Relaxed crystal structures

Ho2Sc3Se6 (C2/m), relaxed in r2SCAN:
{"group": "C2/m", "cell": {"a": 6.764, "b": 11.69, "c": 6.837, "beta": 109.29}, "sites": [["Ho", "4g", 0, 0.1654, 0], ["Sc", "2c", 0, 0, 0.5], ["Sc", "4h", 0, 0.335, 0.5], ["Se", "4i", 0.2582, 0, 0.2568], ["Se", "8j", 0.251, 0.3355, 0.2596]]}

HoSe (Fm-3m), relaxed in r2SCAN:
{"group": "Fm-3m", "cell": {"a": 5.699}, "sites": [["Ho", "4a", 0, 0, 0], ["Se", "4b", 0.5, 0.5, 0.5]]}

HoSe2 (P4/nmm), relaxed in r2SCAN:
{"group": "P4/nmm", "origin": 2, "cell": {"a": 4.043, "c": 8.252}, "sites": [["Ho", "2c", 0.25, 0.25, 0.2732], ["Se", "2c", 0.25, 0.25, 0.6302], ["Se", "2a", 0.75, 0.25, 0]]}

Sc2Se (P4/nmm), relaxed in r2SCAN:
{"group": "P4/nmm", "origin": 2, "cell": {"a": 3.808, "c": 9.171}, "sites": [["Sc", "2c", 0.25, 0.25, 0.0799], ["Sc", "2c", 0.25, 0.25, 0.6899], ["Se", "2c", 0.25, 0.25, 0.3732]]}

HoScSe (P4/nmm), relaxed in r2SCAN:
{"group": "P4/nmm", "origin": 2, "cell": {"a": 3.969, "c": 9.316}, "sites": [["Sc", "2c", 0.25, 0.25, 0.0739], ["Ho", "2c", 0.25, 0.25, 0.6916], ["Se", "2c", 0.25, 0.25, 0.3698]]}

HoSc3Se (Pbcm), relaxed in r2SCAN:
{"group": "Pbcm", "cell": {"a": 15.996, "b": 5.638, "c": 5.51}, "sites": [["Sc", "4d", 0.0515, 0.0767, 0.25], ["Sc", "4d", 0.1575, 0.5708, 0.25], ["Sc", "4d", 0.2516, 0.06, 0.25], ["Ho", "4d", 0.389, 0.5092, 0.25], ["Se", "4d", 0.4242, 0.0043, 0.25]]}

HoSc7Se2 (Pma2), relaxed in r2SCAN:
{"group": "Pma2", "cell": {"a": 5.437, "b": 5.571, "c": 15.94}, "sites": [["Sc", "2c", 0.25, 0.824, 0.0519], ["Sc", "2c", 0.25, 0.3183, 0.1585], ["Sc", "2c", 0.25, 0.8062, 0.2542], ["Ho", "2c", 0.25, 0.2577, 0.3917], ["Se", "2c", 0.25, 0.754, 0.4292], ["Sc", "2c", 0.25, 0.3237, 0.947], ["Sc", "2c", 0.25, 0.8184, 0.8408], ["Sc", "2c", 0.25, 0.3102, 0.7448], ["Sc", "2c", 0.25, 0.7621, 0.61], ["Se", "2c", 0.25, 0.2528, 0.578]]}

Ho4Se (Pbcm), relaxed in r2SCAN:
{"group": "Pbcm", "cell": {"a": 17.09, "b": 5.876, "c": 5.684}, "sites": [["Ho", "4d", 0.0545, 0.071, 0.25], ["Ho", "4d", 0.1617, 0.567, 0.25], ["Ho", "4d", 0.2625, 0.0556, 0.25], ["Ho", "4d", 0.4028, 0.5046, 0.25], ["Se", "4d", 0.429, -0.001, 0.25]]}

HoSc3Se (Pbcm), relaxed in r2SCAN:
{"group": "Pbcm", "cell": {"a": 31.885, "b": 5.636, "c": 5.52}, "sites": [["Sc", "4d", 0.0259, 0.0809, 0.25], ["Sc", "4d", 0.077, 0.5812, 0.25], ["Sc", "4d", 0.1283, 0.0781, 0.25], ["Sc", "4d", 0.1821, 0.5707, 0.25], ["Sc", "4d", 0.2288, 0.0607, 0.25], ["Ho", "4d", 0.2974, 0.509, 0.25], ["Se", "4d", 0.3155, 0.0035, 0.25], ["Se", "4d", 0.3916, 0.501, 0.25], ["Ho", "4d", 0.4094, 0.0014, 0.25], ["Sc", "4d", 0.4783, 0.5041, 0.25]]}

HoSc3Se (Cmcm), relaxed in r2SCAN:
{"group": "Cmcm", "cell": {"a": 3.783, "b": 11.248, "c": 11.017}, "sites": [["Sc", "4a", 0, 0, 0], ["Sc", "8f", 0, 0.3027, 0.096], ["Ho", "4c", 0, 0.6025, 0.25], ["Se", "4c", 0, 0.9035, 0.25]]}
